Relaxed structures from a DFT study of interstitial H near the interface of pseudomorphic Si0.5Ge0.5 on Si(001)

They can include metastable forms and reference structures, such as a clean host or a free molecule. Learned potentials proposed many of the starting structures, and made any amorphous part.

A periodic cell (Ge60HSi180, net moment 1 μB), relaxed in r2SCAN:
241
Lattice="12.174 0 0 0 12.174 0 0 0 33.1968" pbc="T T T"
Ge 7.906 0.596 0.703
Si 11.586 1.818 0.688
Si 3.042 3.024 0.741
Si 6.671 4.266 0.684
Ge 10.342 5.471 0.679
Ge 1.83 6.671 0.728
Si 5.462 7.965 0.7
Ge 9.114 9.162 0.714
Ge 0.624 10.311 0.713
Si 4.265 11.573 0.737
Ge 0.025 0.022 2.121
Si 3.653 1.21 2.119
Ge 7.251 2.454 2.117
Ge 10.995 3.63 2.109
Si 2.414 4.818 2.12
Ge 6.075 6.11 2.062
Ge 9.786 7.317 2.137
Si 1.228 8.499 2.133
Si 4.892 9.764 2.105
Si 8.48 10.963 2.134
Si 1.865 0.618 3.518
Si 5.447 1.794 3.522
Ge 9.127 3.043 3.527
Si 0.626 4.26 3.526
Ge 4.231 5.478 3.504
Ge 7.902 6.729 3.53
Si 11.636 7.882 3.524
Ge 3.057 9.151 3.514
Si 6.683 10.364 3.515
Ge 10.318 11.558 3.513
Si 6.085 0.001 4.902
Ge 1.227 2.431 4.945
Ge 4.866 3.622 4.943
Si 0.026 6.068 4.891
Si 3.65 7.308 4.902
Si 7.292 8.564 4.895
Ge 10.996 9.704 4.908
Si 2.472 11.009 4.904
Ge 9.728 1.214 4.993
Ge 8.499 4.875 4.966
Si 7.855 0.619 6.327
Ge 10.397 5.481 6.346
Ge 1.848 6.664 6.31
Ge 5.482 7.903 6.282
Ge 9.126 9.092 6.321
Ge 0.651 10.426 6.326
Si 4.272 11.6 6.276
Si 11.58 1.819 6.373
Si 3.042 3.06 6.361
Si 6.689 4.222 6.353
Ge 3.666 1.221 7.737
Si 7.269 2.417 7.714
Si 10.997 3.63 7.721
Si 2.471 4.855 7.742
Ge 6.088 6.055 7.748
Ge 1.216 8.534 7.724
Ge 4.869 9.778 7.687
Ge 8.558 10.991 7.719
Si 0.016 0.042 7.779
Si 9.726 7.283 7.753
Si 1.832 0.624 9.149
Si 5.491 1.867 9.14
Ge 9.136 3.021 9.071
Ge 0.638 4.244 9.147
Si 4.253 5.447 9.146
Si 7.926 6.697 9.116
Ge 6.71 10.37 9.142
Si 10.39 11.552 9.133
Ge 11.539 7.917 9.16
Ge 3.056 9.15 9.158
Ge 9.75 1.188 10.536
Si 4.843 3.643 10.529
Ge 8.522 4.875 10.507
Si 0.056 6.096 10.532
Si 10.928 9.757 10.542
Si 2.435 10.996 10.507
Ge 6.118 0.064 10.565
Si 1.278 2.421 10.557
Ge 3.673 7.269 10.572
Ge 7.322 8.501 10.556
Ge 6.675 4.225 11.947
Ge 10.39 5.524 11.903
Si 9.134 9.187 11.948
Ge 0.624 10.356 11.892
Ge 4.23 11.605 11.942
Si 7.948 0.624 11.991
Ge 11.617 1.81 11.95
Si 3.061 3.05 11.952
Si 1.832 6.643 11.954
Si 5.502 7.888 11.961
Si 3.664 1.26 13.345
Ge 1.226 8.488 13.326
Ge 4.895 9.73 13.333
Si 8.561 10.986 13.341
Si 0.036 12.143 13.334
Si 7.34 2.42 13.363
Ge 10.995 3.694 13.356
Si 2.447 4.855 13.352
Ge 6.066 6.08 13.403
Ge 9.697 7.344 13.354
Ge 1.844 0.616 14.733
Si 9.124 3.136 14.7
Si 0.65 4.286 14.748
Si 10.42 11.509 14.675
Ge 5.495 1.839 14.772
Si 4.223 5.456 14.785
Si 7.913 6.665 14.782
Ge 11.546 7.953 14.791
Ge 3.067 9.078 14.783
Ge 6.744 10.379 14.765
Ge 10.082 1.335 15.87
Ge 1.273 2.485 16.174
Si 4.883 3.679 16.171
Si 8.526 4.87 16.167
Ge 0.016 6.076 16.182
Si 3.653 7.25 16.19
Ge 7.305 8.489 16.187
Si 10.933 9.782 16.188
Ge 2.416 10.939 16.194
Si 6.009 12.153 16.184
H 8.799 0.876 16.863
Si 6.697 4.273 17.533
Si 11.632 1.859 17.577
Si 3.109 3.067 17.576
Si 10.329 5.466 17.553
Si 1.846 6.697 17.58
Si 5.447 7.889 17.567
Si 9.137 9.14 17.566
Si 0.563 10.346 17.568
Si 4.244 11.553 17.583
Si 7.574 0.502 17.812
Si 3.649 1.219 18.931
Si 10.931 3.654 18.926
Si 2.44 4.868 18.937
Si 6.08 6.077 18.926
Si 9.737 7.301 18.917
Si 1.2 8.522 18.924
Si 4.853 9.719 18.928
Si 12.152 12.172 18.925
Si 7.238 2.478 18.976
Si 8.483 10.895 18.994
Si 1.809 0.613 20.283
Si 5.436 1.838 20.33
Si 9.113 3.037 20.293
Si 0.596 4.257 20.281
Si 4.257 5.475 20.301
Si 7.906 6.693 20.282
Si 11.556 7.903 20.287
Si 3.023 9.131 20.289
Si 6.657 10.305 20.328
Si 10.329 11.571 20.294
Si 1.198 2.434 21.648
Si 8.508 4.869 21.648
Si 12.163 6.08 21.649
Si 10.942 9.734 21.643
Si 2.42 10.96 21.647
Si 9.717 1.214 21.658
Si 4.837 3.66 21.686
Si 3.639 7.304 21.652
Si 7.283 8.491 21.678
Si 6.07 12.167 21.657
Si 7.894 0.601 23.018
Si 11.548 1.825 23.01
Si 3.011 3.047 23.027
Si 6.683 4.26 23.018
Si 10.335 5.474 23.009
Si 1.813 6.691 23.011
Si 5.457 7.897 23.029
Si 9.119 9.124 23.013
Si 0.593 10.347 23.006
Si 4.243 11.565 23.015
Si 3.635 1.217 24.373
Si 7.292 2.431 24.373
Si 10.942 3.651 24.373
Si 2.412 4.871 24.382
Si 6.071 6.076 24.385
Si 9.73 7.299 24.373
Si 1.203 8.521 24.367
Si 4.856 9.736 24.372
Si 8.51 10.95 24.374
Si 12.158 12.172 24.37
Si 1.81 0.609 25.731
Si 5.465 1.823 25.729
Si 9.119 3.039 25.733
Si 0.589 4.264 25.739
Si 4.245 5.468 25.738
Si 7.904 6.691 25.733
Si 11.554 7.912 25.733
Si 3.03 9.128 25.727
Si 6.683 10.342 25.73
Si 10.335 11.563 25.733
Si 9.73 1.215 27.095
Si 1.206 2.437 27.091
Si 4.86 3.644 27.096
Si 8.512 4.864 27.095
Si 12.16 6.09 27.099
Si 3.638 7.301 27.088
Si 7.294 8.518 27.091
Si 10.945 9.739 27.093
Si 2.424 10.956 27.086
Si 6.076 12.171 27.087
Si 7.9 0.606 28.449
Si 5.466 7.905 28.444
Si 0.602 10.35 28.447
Si 4.25 11.563 28.445
Si 11.559 1.825 28.452
Si 3.034 3.041 28.453
Si 6.687 4.253 28.455
Si 10.336 5.476 28.456
Si 1.817 6.698 28.454
Si 9.117 9.13 28.453
Si 0.005 0.002 29.811
Si 3.643 1.214 29.809
Si 7.293 2.426 29.817
Si 10.953 3.65 29.814
Si 2.433 4.872 29.811
Si 6.073 6.08 29.808
Si 9.723 7.302 29.812
Si 1.212 8.53 29.809
Si 4.862 9.733 29.797
Si 8.512 10.96 29.812
Si 1.831 0.604 31.181
Si 5.46 1.825 31.176
Si 9.126 3.035 31.168
Si 0.615 4.253 31.168
Si 4.255 5.478 31.181
Si 7.893 6.695 31.17
Si 11.555 7.917 31.158
Si 3.044 9.132 31.168
Si 6.679 10.347 31.162
Si 10.35 11.572 31.16
Si 9.764 1.22 32.529
Si 1.233 2.434 32.542
Si 4.844 3.647 32.547
Si 8.483 4.854 32.514
Si 0.004 6.09 32.497
Si 3.665 7.318 32.532
Si 7.275 8.523 32.523
Si 10.952 9.746 32.508
Si 2.469 10.957 32.539
Si 6.054 12.163 32.524

A periodic cell (Ge60HSi180, net moment 1 μB), relaxed in r2SCAN:
241
Lattice="12.174 0 0 0 12.174 0 0 0 33.1968" pbc="T T T"
Ge 7.908 0.599 0.701
Si 11.588 1.822 0.685
Si 3.043 3.026 0.74
Si 6.673 4.269 0.682
Ge 10.344 5.475 0.677
Ge 1.832 6.675 0.725
Si 5.464 7.968 0.698
Ge 9.116 9.166 0.712
Ge 0.626 10.315 0.71
Si 4.266 11.575 0.735
Ge 0.022 0.026 2.119
Si 3.651 1.212 2.119
Ge 7.249 2.457 2.116
Ge 10.994 3.633 2.107
Si 2.413 4.822 2.119
Ge 6.073 6.114 2.061
Ge 9.784 7.322 2.136
Si 1.226 8.502 2.131
Si 4.892 9.768 2.105
Si 8.479 10.967 2.134
Si 1.86 0.622 3.519
Si 5.442 1.798 3.522
Ge 9.124 3.05 3.527
Si 0.623 4.265 3.524
Ge 4.228 5.483 3.504
Ge 7.897 6.736 3.531
Si 11.633 7.888 3.523
Ge 3.055 9.156 3.513
Si 6.68 10.371 3.517
Ge 10.316 11.565 3.514
Si 6.079 0.008 4.906
Ge 1.219 2.437 4.945
Ge 4.858 3.626 4.944
Si 0.02 6.073 4.89
Si 3.646 7.314 4.903
Si 7.284 8.57 4.899
Ge 10.99 9.71 4.91
Si 2.463 11.012 4.907
Ge 9.721 1.221 4.994
Ge 8.493 4.881 4.967
Si 7.848 0.629 6.332
Ge 10.391 5.488 6.346
Ge 1.841 6.672 6.309
Ge 5.472 7.912 6.289
Ge 9.118 9.101 6.323
Ge 0.642 10.429 6.333
Si 4.262 11.606 6.277
Si 11.572 1.826 6.375
Si 3.032 3.067 6.363
Si 6.68 4.229 6.352
Ge 3.651 1.227 7.739
Si 7.26 2.429 7.72
Si 10.987 3.639 7.725
Si 2.459 4.864 7.744
Ge 1.201 8.535 7.733
Ge 4.851 9.787 7.695
Ge 8.546 10.999 7.723
Si 0.005 0.049 7.782
Ge 6.075 6.06 7.75
Si 9.717 7.289 7.754
Si 5.476 1.877 9.138
Ge 9.128 3.033 9.08
Si 4.238 5.456 9.149
Si 7.917 6.699 9.114
Ge 6.695 10.38 9.144
Si 10.378 11.561 9.136
Si 1.817 0.633 9.156
Ge 0.627 4.256 9.152
Ge 11.524 7.917 9.173
Ge 3.036 9.162 9.169
Ge 9.734 1.197 10.545
Si 4.827 3.652 10.529
Ge 8.514 4.89 10.523
Ge 7.306 8.501 10.547
Si 10.913 9.766 10.548
Si 2.407 11.008 10.525
Ge 6.099 0.076 10.565
Si 1.264 2.435 10.563
Si 0.033 6.096 10.559
Ge 3.653 7.279 10.581
Ge 6.661 4.227 11.943
Ge 10.377 5.515 11.95
Si 9.116 9.184 11.937
Ge 0.593 10.372 11.919
Ge 4.214 11.61 11.946
Si 7.925 0.634 11.99
Ge 11.603 1.828 11.955
Si 3.049 3.059 11.955
Si 1.814 6.654 11.969
Si 5.492 7.89 11.957
Si 3.644 1.265 13.35
Ge 4.894 9.732 13.329
Si 8.543 10.984 13.319
Si 7.327 2.434 13.366
Ge 10.953 3.673 13.404
Si 2.43 4.862 13.361
Ge 6.053 6.081 13.397
Ge 9.694 7.374 13.378
Ge 1.198 8.505 13.352
Si 12.169 12.168 13.354
Ge 1.823 0.625 14.738
Si 10.342 11.592 14.675
Ge 5.482 1.835 14.767
Si 9.089 3.089 14.765
Si 0.628 4.298 14.754
Si 4.215 5.457 14.788
Si 7.899 6.67 14.774
Ge 11.519 8.025 14.843
Ge 3.071 9.08 14.774
Ge 6.738 10.384 14.762
Ge 9.723 1.232 16.114
Si 6.091 0.01 16.188
Ge 1.215 2.483 16.188
Si 4.865 3.672 16.169
Si 8.508 4.879 16.158
Ge 12.169 6.103 16.196
Si 3.647 7.252 16.19
Ge 7.291 8.482 16.177
Ge 2.47 10.952 16.185
Si 10.861 10.017 16.368
H 10.465 11.259 17.268
Si 7.91 0.582 17.545
Si 6.694 4.26 17.53
Si 11.558 1.8 17.555
Si 3.083 3.046 17.565
Si 10.323 5.434 17.555
Si 1.851 6.676 17.581
Si 5.446 7.883 17.564
Si 9.097 9.072 17.602
Si 0.669 10.331 17.602
Si 4.304 11.566 17.573
Si 3.668 1.214 18.925
Si 7.309 2.425 18.896
Si 10.95 3.621 18.918
Si 2.451 4.851 18.935
Si 6.088 6.07 18.92
Si 9.742 7.256 18.93
Si 1.24 8.493 18.937
Si 4.872 9.724 18.924
Si 8.506 10.927 18.923
Si 0.027 12.162 18.927
Si 1.837 0.617 20.289
Si 5.492 1.824 20.279
Si 9.124 3.028 20.278
Si 0.608 4.245 20.275
Si 4.27 5.469 20.294
Si 7.909 6.678 20.289
Si 11.569 7.894 20.281
Si 3.052 9.127 20.295
Si 6.69 10.339 20.295
Si 10.352 11.547 20.264
Si 9.739 1.198 21.632
Si 1.224 2.434 21.65
Si 4.879 3.643 21.65
Si 8.52 4.853 21.646
Si 0.005 6.072 21.641
Si 7.306 8.511 21.646
Si 10.957 9.728 21.636
Si 2.437 10.957 21.646
Si 6.082 12.169 21.646
Si 3.662 7.299 21.651
Si 7.915 0.595 23
Si 11.564 1.816 22.996
Si 3.048 3.042 23.008
Si 6.7 4.249 23.013
Si 10.351 5.466 23.001
Si 1.83 6.687 23.002
Si 5.486 7.903 23.011
Si 9.135 9.119 23.002
Si 0.608 10.341 22.998
Si 4.26 11.562 23.009
Si 3.651 1.214 24.367
Si 7.31 2.421 24.366
Si 10.958 3.642 24.362
Si 2.44 4.866 24.367
Si 6.092 6.077 24.371
Si 9.743 7.293 24.363
Si 1.218 8.516 24.359
Si 4.873 9.734 24.364
Si 8.524 10.945 24.363
Si 12.172 12.167 24.361
Si 1.823 0.607 25.722
Si 5.481 1.818 25.724
Si 9.135 3.034 25.726
Si 0.61 4.257 25.722
Si 4.264 5.472 25.728
Si 7.92 6.687 25.727
Si 11.567 7.908 25.724
Si 3.044 9.126 25.719
Si 6.698 10.339 25.724
Si 10.347 11.559 25.724
Si 9.742 1.21 27.088
Si 1.219 2.434 27.084
Si 4.874 3.644 27.085
Si 8.525 4.86 27.088
Si 0.001 6.084 27.086
Si 3.651 7.301 27.081
Si 7.306 8.514 27.084
Si 10.956 9.735 27.086
Si 2.436 10.954 27.077
Si 6.088 12.167 27.083
Si 7.91 0.604 28.444
Si 11.57 1.824 28.446
Si 3.047 3.042 28.444
Si 6.698 4.252 28.448
Si 10.35 5.473 28.447
Si 1.827 6.697 28.445
Si 5.477 7.905 28.439
Si 9.128 9.129 28.447
Si 0.613 10.349 28.439
Si 4.26 11.562 28.44
Si 0.013 0.001 29.805
Si 3.652 1.215 29.802
Si 7.301 2.425 29.812
Si 10.962 3.648 29.808
Si 2.442 4.871 29.804
Si 6.082 6.08 29.803
Si 9.732 7.3 29.805
Si 1.219 8.528 29.802
Si 4.869 9.732 29.793
Si 8.52 10.958 29.808
Si 1.838 0.605 31.176
Si 5.466 1.827 31.172
Si 9.132 3.037 31.164
Si 0.621 4.254 31.163
Si 4.261 5.479 31.177
Si 7.9 6.695 31.165
Si 11.562 7.918 31.153
Si 3.05 9.133 31.163
Si 6.685 10.349 31.158
Si 10.356 11.572 31.155
Si 9.767 1.221 32.526
Si 1.237 2.435 32.539
Si 4.847 3.648 32.544
Si 8.487 4.855 32.511
Si 0.007 6.091 32.493
Si 3.669 7.319 32.529
Si 7.279 8.524 32.519
Si 10.956 9.747 32.505
Si 2.473 10.958 32.535
Si 6.057 12.165 32.521

A periodic cell (Ge60HSi180, net moment 1 μB), relaxed in r2SCAN:
241
Lattice="12.174 0 0 0 12.174 0 0 0 33.1968" pbc="T T T"
Ge 7.908 0.596 0.703
Si 11.588 1.818 0.687
Si 3.044 3.023 0.742
Si 6.674 4.265 0.684
Ge 10.345 5.471 0.68
Ge 1.833 6.671 0.727
Si 5.464 7.965 0.7
Ge 9.116 9.162 0.713
Ge 0.626 10.311 0.712
Si 4.266 11.572 0.737
Ge 0.023 0.022 2.12
Si 3.652 1.209 2.12
Ge 7.249 2.453 2.118
Ge 10.994 3.629 2.109
Si 2.412 4.818 2.12
Ge 6.072 6.11 2.061
Ge 9.783 7.318 2.138
Si 1.226 8.498 2.132
Si 4.891 9.763 2.105
Si 8.479 10.963 2.134
Si 1.86 0.619 3.519
Si 5.442 1.796 3.523
Ge 9.123 3.046 3.527
Si 0.623 4.262 3.526
Ge 4.227 5.48 3.505
Ge 7.895 6.734 3.531
Si 11.631 7.884 3.523
Ge 3.053 9.153 3.514
Si 6.679 10.367 3.516
Ge 10.315 11.561 3.513
Si 6.077 0.003 4.903
Ge 1.219 2.433 4.944
Ge 4.858 3.624 4.945
Si 0.018 6.07 4.89
Si 3.643 7.311 4.903
Si 7.282 8.568 4.898
Ge 10.989 9.707 4.907
Si 2.463 11.01 4.906
Ge 9.72 1.217 4.992
Ge 8.49 4.878 4.964
Si 7.845 0.625 6.328
Ge 10.384 5.488 6.343
Ge 1.838 6.669 6.309
Ge 5.468 7.913 6.288
Ge 9.116 9.1 6.32
Ge 0.64 10.429 6.329
Si 4.262 11.604 6.278
Si 11.57 1.825 6.372
Si 3.031 3.063 6.363
Si 6.68 4.228 6.352
Ge 3.651 1.224 7.74
Si 7.256 2.424 7.715
Si 10.98 3.638 7.716
Si 2.456 4.859 7.741
Ge 6.076 6.062 7.747
Ge 1.201 8.536 7.726
Ge 4.847 9.786 7.697
Ge 8.544 10.997 7.72
Si 0.002 0.047 7.778
Si 9.714 7.291 7.751
Si 5.477 1.875 9.14
Ge 9.122 3.029 9.072
Ge 0.615 4.255 9.142
Si 4.238 5.456 9.142
Si 7.914 6.707 9.114
Ge 6.694 10.379 9.143
Si 10.374 11.561 9.133
Si 1.813 0.631 9.152
Ge 11.524 7.922 9.165
Ge 3.028 9.162 9.171
Ge 9.731 1.196 10.54
Si 4.826 3.655 10.524
Ge 8.51 4.886 10.504
Si 0.034 6.1 10.542
Si 10.911 9.767 10.543
Si 2.396 11.008 10.527
Ge 6.099 0.073 10.566
Si 1.247 2.432 10.55
Ge 3.656 7.275 10.572
Ge 7.308 8.508 10.555
Si 3.028 3.072 11.928
Ge 6.661 4.239 11.938
Ge 10.37 5.523 11.916
Si 9.12 9.196 11.945
Ge 0.579 10.378 11.927
Ge 4.207 11.614 11.939
Si 7.927 0.635 11.993
Ge 11.595 1.819 11.958
Si 1.815 6.653 11.955
Si 5.486 7.896 11.957
Si 3.609 1.281 13.31
Si 2.428 4.862 13.35
Ge 1.213 8.499 13.328
Ge 4.881 9.738 13.328
Si 8.551 10.995 13.339
Si 7.325 2.441 13.356
Ge 10.963 3.691 13.37
Ge 6.055 6.091 13.401
Ge 9.69 7.358 13.352
Si 12.149 12.164 13.377
Ge 1.819 0.625 14.732
Ge 5.436 1.873 14.714
Si 9.105 3.111 14.729
Si 0.632 4.282 14.746
Si 10.344 11.559 14.745
Si 4.207 5.468 14.779
Si 7.905 6.684 14.778
Ge 11.54 7.955 14.793
Ge 3.059 9.088 14.781
Ge 6.732 10.393 14.754
Si 6.01 0.042 16.11
Ge 9.762 1.277 16.085
Ge 1.212 2.472 16.181
Si 4.855 3.688 16.161
Si 8.514 4.882 16.153
Ge 0.011 6.073 16.183
Si 3.649 7.263 16.185
Ge 7.308 8.511 16.184
Si 10.946 9.794 16.183
Ge 2.442 10.959 16.191
Si 7.768 0.942 17.299
Si 6.675 4.322 17.52
Si 10.334 5.426 17.548
Si 11.556 1.82 17.575
Si 3.071 3.065 17.559
Si 1.847 6.697 17.576
Si 5.447 7.914 17.556
Si 9.185 9.057 17.555
Si 0.589 10.345 17.566
Si 4.284 11.587 17.571
H 8.192 11.866 18.23
Si 3.656 1.232 18.92
Si 7.269 2.53 18.915
Si 10.953 3.631 18.929
Si 2.445 4.87 18.931
Si 6.078 6.113 18.921
Si 9.766 7.248 18.92
Si 1.219 8.519 18.923
Si 4.87 9.744 18.912
Si 0.001 12.167 18.922
Si 8.642 10.618 19.182
Si 1.831 0.606 20.279
Si 5.48 1.826 20.28
Si 9.127 3.031 20.281
Si 0.613 4.25 20.28
Si 4.269 5.476 20.291
Si 7.919 6.685 20.279
Si 11.578 7.891 20.288
Si 3.047 9.133 20.282
Si 6.665 10.283 20.346
Si 10.412 11.542 20.355
Si 1.219 2.426 21.643
Si 8.522 4.858 21.643
Si 3.657 7.302 21.646
Si 2.442 10.953 21.647
Si 6.098 12.171 21.641
Si 9.732 1.21 21.653
Si 4.876 3.647 21.651
Si 0.011 6.071 21.651
Si 7.302 8.474 21.684
Si 10.991 9.704 21.681
Si 7.916 0.593 23.014
Si 11.568 1.818 23.006
Si 3.046 3.033 23.005
Si 6.701 4.248 23.012
Si 10.351 5.467 23.004
Si 1.836 6.685 23.01
Si 5.473 7.881 23.034
Si 9.139 9.113 23.017
Si 0.638 10.327 23.032
Si 4.27 11.559 23.003
Si 3.658 1.208 24.365
Si 7.309 2.422 24.37
Si 10.96 3.643 24.369
Si 2.442 4.857 24.369
Si 6.087 6.061 24.388
Si 9.746 7.288 24.375
Si 1.237 8.503 24.384
Si 4.877 9.729 24.367
Si 8.528 10.941 24.374
Si 0.004 12.164 24.368
Si 1.83 0.603 25.725
Si 5.482 1.815 25.727
Si 9.136 3.031 25.73
Si 0.612 4.255 25.727
Si 4.262 5.456 25.74
Si 7.919 6.68 25.735
Si 11.573 7.903 25.734
Si 3.058 9.119 25.736
Si 6.7 10.335 25.73
Si 10.353 11.556 25.73
Si 9.744 1.208 27.093
Si 1.223 2.43 27.087
Si 4.874 3.634 27.097
Si 8.527 4.854 27.094
Si 0.006 6.079 27.094
Si 3.66 7.291 27.092
Si 7.308 8.509 27.09
Si 10.96 9.731 27.091
Si 2.44 10.951 27.084
Si 6.09 12.163 27.086
Si 7.912 0.6 28.447
Si 11.573 1.821 28.449
Si 5.483 7.896 28.448
Si 0.616 10.346 28.445
Si 4.262 11.558 28.445
Si 3.046 3.035 28.453
Si 6.7 4.245 28.454
Si 10.352 5.468 28.453
Si 1.832 6.692 28.453
Si 9.131 9.124 28.451
Si 3.652 1.208 29.809
Si 7.303 2.419 29.817
Si 10.964 3.643 29.813
Si 2.444 4.867 29.811
Si 6.086 6.073 29.81
Si 9.734 7.295 29.809
Si 1.222 8.525 29.807
Si 4.871 9.727 29.796
Si 8.521 10.953 29.811
Si 0.014 12.171 29.809
Si 1.838 0.6 31.181
Si 5.468 1.822 31.177
Si 9.134 3.032 31.167
Si 0.623 4.25 31.167
Si 4.263 5.475 31.181
Si 7.903 6.69 31.17
Si 11.563 7.914 31.155
Si 3.051 9.129 31.166
Si 6.686 10.344 31.161
Si 10.357 11.569 31.158
Si 9.768 1.216 32.528
Si 1.238 2.431 32.542
Si 4.848 3.643 32.547
Si 8.489 4.85 32.515
Si 0.008 6.088 32.497
Si 3.67 7.315 32.531
Si 7.28 8.519 32.522
Si 10.957 9.743 32.507
Si 2.473 10.953 32.539
Si 6.058 12.16 32.524
